Relaxed structures: R-3m SnSb2Te4(0001) on Pm-3m RbCaF3(100)

6 cells of SnSb2Te4(0001) on 5 of RbCaF3(100), with [1-210] along [010]; the film is strained by +2.4% and −1.5% in the plane and −0.5% along its normal. The learned potential PET-MAD placed the film on the substrate, for up to three pairs of terminations. DFT then relaxed up to 6 Å on each side of the interface, with the rest of the substrate held and the rest of the film rigid, and the same atoms of each slab alone.

The interface (25 Ca, 75 F, 25 Rb, 24 Sb, 12 Sn and 48 Te atoms), relaxed in r2SCAN+rVV10:
209
Lattice="4.4376 0 0 0 22.1883 0 0 0 61.44" pbc="T T F"
F 2.217 2.223 6.646
F 2.217 6.66 6.646
F 2.217 11.098 6.646
F 2.217 15.536 6.646
F 2.217 19.973 6.646
Rb 4.436 -0.001 6.865
Rb 4.436 4.436 6.865
Rb 4.436 8.874 6.865
Rb 4.436 13.312 6.865
Rb 4.436 17.749 6.865
Ca 2.214 2.217 8.849
Ca 2.214 6.655 8.849
Ca 2.214 11.092 8.849
Ca 2.214 15.53 8.849
Ca 2.214 19.968 8.849
F 2.213 0 8.886
F 4.434 2.214 8.882
F 2.213 4.437 8.886
F 4.434 6.652 8.882
F 2.213 8.875 8.886
F 4.434 11.09 8.882
F 2.213 13.313 8.886
F 4.434 15.527 8.882
F 2.213 17.75 8.886
F 4.434 19.965 8.882
F 2.22 2.222 11.081
Rb 4.432 4.434 11.112
F 2.22 6.659 11.081
Rb 4.432 8.871 11.112
F 2.22 11.097 11.081
Rb 4.432 13.309 11.112
F 2.22 15.535 11.081
Rb 4.432 17.747 11.112
F 2.22 19.972 11.081
Rb 4.432 22.184 11.112
F 2.219 0 13.297
F 0 2.219 13.297
Ca 2.219 2.219 13.297
F 2.219 4.438 13.297
F 0 6.656 13.297
Ca 2.219 6.656 13.297
F 2.219 8.875 13.297
F 0 11.094 13.297
Ca 2.219 11.094 13.297
F 2.219 13.313 13.297
F 0 15.532 13.297
Ca 2.219 15.532 13.297
F 2.219 17.751 13.297
F 0 19.969 13.297
Ca 2.219 19.969 13.297
Rb 0 0 15.516
F 2.219 2.219 15.516
Rb 0 4.438 15.516
F 2.219 6.656 15.516
Rb 0 8.875 15.516
F 2.219 11.094 15.516
Rb 0 13.313 15.516
F 2.219 15.532 15.516
Rb 0 17.751 15.516
F 2.219 19.969 15.516
F 2.219 0 17.734
F 0 2.219 17.734
Ca 2.219 2.219 17.734
F 2.219 4.438 17.734
F 0 6.656 17.734
Ca 2.219 6.656 17.734
F 2.219 8.875 17.734
F 0 11.094 17.734
Ca 2.219 11.094 17.734
F 2.219 13.313 17.734
F 0 15.532 17.734
Ca 2.219 15.532 17.734
F 2.219 17.751 17.734
F 0 19.969 17.734
Ca 2.219 19.969 17.734
Rb 0 0 19.953
F 2.219 2.219 19.953
Rb 0 4.438 19.953
F 2.219 6.656 19.953
Rb 0 8.875 19.953
F 2.219 11.094 19.953
Rb 0 13.313 19.953
F 2.219 15.532 19.953
Rb 0 17.751 19.953
F 2.219 19.969 19.953
F 2.219 0 22.172
F 0 2.219 22.172
Ca 2.219 2.219 22.172
F 2.219 4.438 22.172
F 0 6.656 22.172
Ca 2.219 6.656 22.172
F 2.219 8.875 22.172
F 0 11.094 22.172
Ca 2.219 11.094 22.172
F 2.219 13.313 22.172
F 0 15.532 22.172
Ca 2.219 15.532 22.172
F 2.219 17.751 22.172
F 0 19.969 22.172
Ca 2.219 19.969 22.172
Rb 0.006 -0.001 24.417
F 2.234 2.198 24.385
Rb 0.002 4.431 24.418
F 2.212 6.679 24.397
Rb 4.436 8.877 24.423
F 2.215 11.071 24.398
Rb 0.007 13.323 24.421
F 2.231 15.565 24.388
Rb 0.01 17.757 24.413
F 2.218 19.963 24.381
F 0.018 2.246 26.512
Ca 2.233 2.22 26.546
F 2.235 4.439 26.476
F 2.195 8.878 26.538
F 2.241 13.316 26.466
F 0.017 15.504 26.523
Ca 2.233 15.536 26.548
F 0.006 19.972 26.488
Ca 2.229 19.972 26.541
F 2.227 0.004 26.552
Ca 2.213 6.658 26.563
F 4.43 6.669 26.609
Ca 2.217 11.097 26.564
F 4.435 11.094 26.61
F 2.222 17.751 26.569
Te 3.543 8.979 29.718
Te 3.504 1.59 29.77
Te 1.301 5.289 29.751
Te 1.296 12.668 29.751
Te 3.521 16.376 29.77
Te 1.306 20.074 29.814
Sb 1.391 0.365 31.437
Sb 3.454 4.065 31.412
Sb 1.321 7.761 31.395
Sb 3.523 11.426 31.399
Sb 1.347 15.129 31.426
Sb 3.445 18.821 31.439
Te 1.316 2.9 33.372
Te 3.526 6.598 33.376
Te 1.302 10.288 33.383
Te 3.519 13.978 33.379
Te 1.312 17.669 33.378
Te 3.502 21.38 33.374
Sn 3.521 1.698 35.265
Sn 1.302 5.396 35.265
Sn 3.521 9.094 35.265
Sn 1.302 12.792 35.265
Sn 3.521 16.49 35.265
Sn 1.302 20.188 35.265
Te 1.303 0.474 37.135
Te 3.522 4.172 37.135
Te 1.303 7.87 37.135
Te 3.522 11.568 37.135
Te 1.303 15.266 37.135
Te 3.522 18.964 37.135
Sb 1.3 2.953 39.102
Sb 3.519 6.651 39.102
Sb 1.3 10.35 39.102
Sb 3.519 14.048 39.102
Sb 1.3 17.746 39.102
Sb 3.519 21.444 39.102
Te 3.523 1.74 40.746
Te 1.304 5.438 40.746
Te 3.523 9.136 40.746
Te 1.304 12.834 40.746
Te 3.523 16.533 40.746
Te 1.304 20.231 40.746
Te 1.303 0.418 43.809
Te 3.521 4.116 43.809
Te 1.303 7.814 43.809
Te 3.521 11.512 43.809
Te 1.303 15.21 43.809
Te 3.521 18.908 43.809
Sb 1.299 2.907 45.457
Sb 3.518 6.605 45.457
Sb 1.299 10.303 45.457
Sb 3.518 14.001 45.457
Sb 1.299 17.699 45.457
Sb 3.518 21.397 45.457
Te 3.522 1.684 47.425
Te 1.303 5.382 47.425
Te 3.522 9.08 47.425
Te 1.303 12.778 47.425
Te 3.522 16.476 47.425
Te 1.303 20.174 47.425
Sn 1.302 0.465 49.297
Sn 3.521 4.163 49.297
Sn 1.302 7.861 49.297
Sn 3.521 11.559 49.297
Sn 1.302 15.257 49.297
Sn 3.521 18.955 49.297
Te 1.301 2.98 51.158
Te 3.52 6.678 51.158
Te 1.301 10.376 51.158
Te 3.52 14.074 51.158
Te 1.301 17.772 51.158
Te 3.52 21.47 51.158
Sb 3.522 1.793 53.132
Sb 1.304 5.491 53.132
Sb 3.522 9.189 53.132
Sb 1.304 12.887 53.132
Sb 3.522 16.585 53.132
Sb 1.304 20.283 53.132
Te 1.306 0.588 54.784
Te 3.525 4.286 54.784
Te 1.306 7.984 54.784
Te 3.525 11.682 54.784
Te 1.306 15.38 54.784
Te 3.525 19.078 54.784

The strained slab of R-3m SnSb2Te4(0001) alone (24 Sb, 12 Sn and 48 Te atoms), relaxed in r2SCAN+rVV10:
84
Lattice="4.4376 0 0 0 22.1883 0 0 0 38.4" pbc="T T F"
Te 3.531 1.592 6.692
Te 1.312 5.291 6.69
Te 3.532 8.987 6.689
Te 1.313 12.685 6.691
Te 3.532 16.383 6.69
Te 1.313 20.08 6.691
Sb 1.311 0.359 8.342
Sb 3.529 4.06 8.341
Sb 1.311 7.758 8.342
Sb 3.53 11.454 8.342
Sb 1.312 15.153 8.342
Sb 3.53 18.849 8.342
Te 1.312 2.894 10.296
Te 3.531 6.592 10.297
Te 1.312 10.29 10.298
Te 3.531 13.988 10.297
Te 1.313 17.686 10.297
Te 3.531 21.384 10.297
Sn 3.529 1.7 12.185
Sn 1.311 5.398 12.185
Sn 3.529 9.096 12.185
Sn 1.311 12.794 12.185
Sn 3.529 16.492 12.185
Sn 1.311 20.19 12.185
Te 1.312 0.476 14.055
Te 3.531 4.174 14.055
Te 1.312 7.872 14.055
Te 3.531 11.57 14.055
Te 1.312 15.268 14.055
Te 3.531 18.966 14.055
Sb 1.309 2.956 16.022
Sb 3.528 6.654 16.022
Sb 1.309 10.352 16.022
Sb 3.528 14.05 16.022
Sb 1.309 17.748 16.022
Sb 3.528 21.446 16.022
Te 3.532 1.743 17.666
Te 1.313 5.441 17.666
Te 3.532 9.139 17.666
Te 1.313 12.837 17.666
Te 3.532 16.535 17.666
Te 1.313 20.233 17.666
Te 1.311 0.42 20.73
Te 3.53 4.118 20.73
Te 1.311 7.816 20.73
Te 3.53 11.514 20.73
Te 1.311 15.212 20.73
Te 3.53 18.91 20.73
Sb 1.308 2.909 22.378
Sb 3.526 6.607 22.378
Sb 1.308 10.305 22.378
Sb 3.526 14.003 22.378
Sb 1.308 17.701 22.378
Sb 3.526 21.399 22.378
Te 3.531 1.686 24.346
Te 1.312 5.384 24.346
Te 3.531 9.082 24.346
Te 1.312 12.78 24.346
Te 3.531 16.478 24.346
Te 1.312 20.176 24.346
Sn 1.311 0.467 26.217
Sn 3.529 4.165 26.217
Sn 1.311 7.863 26.217
Sn 3.529 11.561 26.217
Sn 1.311 15.259 26.217
Sn 3.529 18.957 26.217
Te 1.31 2.982 28.079
Te 3.529 6.68 28.079
Te 1.31 10.378 28.079
Te 3.529 14.076 28.079
Te 1.31 17.774 28.079
Te 3.529 21.472 28.079
Sb 3.531 1.795 30.052
Sb 1.312 5.493 30.052
Sb 3.531 9.191 30.052
Sb 1.312 12.889 30.052
Sb 3.531 16.587 30.052
Sb 1.312 20.285 30.052
Te 1.315 0.59 31.704
Te 3.534 4.288 31.704
Te 1.315 7.986 31.704
Te 3.534 11.684 31.704
Te 1.315 15.382 31.704
Te 3.534 19.08 31.704

The interface (25 Ca, 75 F, 25 Rb, 24 Sb, 12 Sn and 48 Te atoms), relaxed in r2SCAN+rVV10:
209
Lattice="4.4376 0 0 0 22.1883 0 0 0 61.44" pbc="T T F"
F 2.211 0 6.665
Ca 2.216 2.218 6.675
F 4.434 2.216 6.67
F 2.211 4.437 6.665
Ca 2.216 6.655 6.675
F 4.434 6.654 6.67
F 2.211 8.875 6.665
Ca 2.216 11.093 6.675
F 4.434 11.091 6.67
F 2.211 13.312 6.665
Ca 2.216 15.531 6.675
F 4.434 15.529 6.67
F 2.211 17.75 6.665
Ca 2.216 19.968 6.675
F 4.434 19.967 6.67
Rb 4.434 0 8.812
F 2.22 2.219 8.833
Rb 4.434 4.438 8.812
F 2.22 6.656 8.833
Rb 4.434 8.875 8.812
F 2.22 11.094 8.833
Rb 4.434 13.313 8.812
F 2.22 15.531 8.833
Rb 4.434 17.75 8.812
F 2.22 19.969 8.833
F 2.219 0 11.055
F 0 2.219 11.055
Ca 2.219 2.219 11.055
F 2.219 4.438 11.055
F 0 6.656 11.055
Ca 2.219 6.656 11.055
F 2.219 8.875 11.055
F 0 11.094 11.055
Ca 2.219 11.094 11.055
F 2.219 13.313 11.055
F 0 15.532 11.055
Ca 2.219 15.532 11.055
F 2.219 17.751 11.055
F 0 19.969 11.055
Ca 2.219 19.969 11.055
Rb 0 0 13.274
F 2.219 2.219 13.274
Rb 0 4.438 13.274
F 2.219 6.656 13.274
Rb 0 8.875 13.274
F 2.219 11.094 13.274
Rb 0 13.313 13.274
F 2.219 15.532 13.274
Rb 0 17.751 13.274
F 2.219 19.969 13.274
F 2.219 0 15.493
F 0 2.219 15.493
Ca 2.219 2.219 15.493
F 2.219 4.438 15.493
F 0 6.656 15.493
Ca 2.219 6.656 15.493
F 2.219 8.875 15.493
F 0 11.094 15.493
Ca 2.219 11.094 15.493
F 2.219 13.313 15.493
F 0 15.532 15.493
Ca 2.219 15.532 15.493
F 2.219 17.751 15.493
F 0 19.969 15.493
Ca 2.219 19.969 15.493
Rb 0 0 17.712
F 2.219 2.219 17.712
Rb 0 4.438 17.712
F 2.219 6.656 17.712
Rb 0 8.875 17.712
F 2.219 11.094 17.712
Rb 0 13.313 17.712
F 2.219 15.532 17.712
Rb 0 17.751 17.712
F 2.219 19.969 17.712
F 2.219 0 19.931
F 0 2.219 19.931
Ca 2.219 2.219 19.931
F 2.219 4.438 19.931
F 0 6.656 19.931
Ca 2.219 6.656 19.931
F 2.219 8.875 19.931
F 0 11.094 19.931
Ca 2.219 11.094 19.931
F 2.219 13.313 19.931
F 0 15.532 19.931
Ca 2.219 15.532 19.931
F 2.219 17.751 19.931
F 0 19.969 19.931
Ca 2.219 19.969 19.931
Rb 0.003 0.008 22.118
F 2.254 2.187 22.146
Rb 0.006 4.451 22.121
F 2.204 6.667 22.146
Rb 4.436 8.873 22.115
F 2.217 11.078 22.142
Rb 0.003 13.3 22.113
F 2.232 15.578 22.144
Rb 0.006 17.748 22.108
F 2.199 19.971 22.153
F 0.044 2.202 24.329
F 2.231 4.436 24.29
F 4.423 6.647 24.324
F 2.207 8.874 24.339
F 0 11.095 24.314
F 2.23 13.317 24.267
F 0.017 15.551 24.32
F 4.412 19.979 24.344
F 2.225 0.004 24.377
Ca 2.263 2.221 24.372
Ca 2.205 6.655 24.379
Ca 2.219 11.095 24.374
Ca 2.236 15.537 24.373
F 2.204 17.758 24.381
Ca 2.193 19.974 24.384
Rb 0.097 4.401 26.338
Rb 4.372 8.862 26.33
Rb 0.072 13.33 26.287
Rb 4.386 17.781 26.358
Rb 4.419 22.178 26.364
F 2.356 2.297 26.574
F 2.144 6.66 26.578
F 2.219 11.122 26.57
F 2.28 15.47 26.572
F 2.147 19.984 26.591
Te 1.293 1.873 29.716
Te 1.325 16.658 29.749
Te 3.548 20.347 29.73
Te 3.519 5.589 29.755
Te 1.34 9.282 29.776
Te 3.508 12.96 29.799
Sb 3.596 0.643 31.392
Sb 1.248 4.335 31.395
Sb 3.579 8.039 31.423
Sb 1.279 11.736 31.435
Sb 3.568 15.445 31.421
Sb 1.276 19.134 31.393
Te 3.537 3.171 33.367
Te 1.315 6.865 33.37
Te 3.529 10.567 33.379
Te 1.313 14.276 33.37
Te 3.546 17.974 33.372
Te 1.293 21.668 33.372
Sn 1.311 1.981 35.264
Sn 3.53 5.679 35.264
Sn 1.311 9.377 35.264
Sn 3.53 13.075 35.264
Sn 1.311 16.773 35.264
Sn 3.53 20.471 35.264
Te 3.531 0.757 37.134
Te 1.313 4.455 37.134
Te 3.531 8.153 37.134
Te 1.313 11.851 37.134
Te 3.531 15.549 37.134
Te 1.313 19.247 37.134
Sb 3.528 3.237 39.101
Sb 1.309 6.935 39.101
Sb 3.528 10.633 39.101
Sb 1.309 14.331 39.101
Sb 3.528 18.029 39.101
Sb 1.309 21.727 39.101
Te 1.314 2.023 40.745
Te 3.533 5.721 40.745
Te 1.314 9.419 40.745
Te 3.533 13.118 40.745
Te 1.314 16.816 40.745
Te 3.533 20.514 40.745
Te 3.531 0.701 43.809
Te 1.312 4.399 43.809
Te 3.531 8.097 43.809
Te 1.312 11.795 43.809
Te 3.531 15.493 43.809
Te 1.312 19.191 43.809
Sb 3.527 3.19 45.456
Sb 1.308 6.888 45.456
Sb 3.527 10.586 45.456
Sb 1.308 14.284 45.456
Sb 3.527 17.982 45.456
Sb 1.308 21.68 45.456
Te 1.312 1.967 47.425
Te 3.531 5.665 47.425
Te 1.312 9.363 47.425
Te 3.531 13.061 47.425
Te 1.312 16.759 47.425
Te 3.531 20.457 47.425
Sn 3.53 0.748 49.296
Sn 1.311 4.446 49.296
Sn 3.53 8.144 49.296
Sn 1.311 11.842 49.296
Sn 3.53 15.54 49.296
Sn 1.311 19.238 49.296
Te 3.53 3.263 51.158
Te 1.311 6.961 51.158
Te 3.53 10.659 51.158
Te 1.311 14.357 51.158
Te 3.53 18.055 51.158
Te 1.311 21.753 51.158
Sb 1.313 2.076 53.131
Sb 3.532 5.774 53.131
Sb 1.313 9.472 53.131
Sb 3.532 13.17 53.131
Sb 1.313 16.868 53.131
Sb 3.532 20.566 53.131
Te 3.534 0.871 54.783
Te 1.316 4.569 54.783
Te 3.534 8.267 54.783
Te 1.316 11.965 54.783
Te 3.534 15.663 54.783
Te 1.316 19.361 54.783
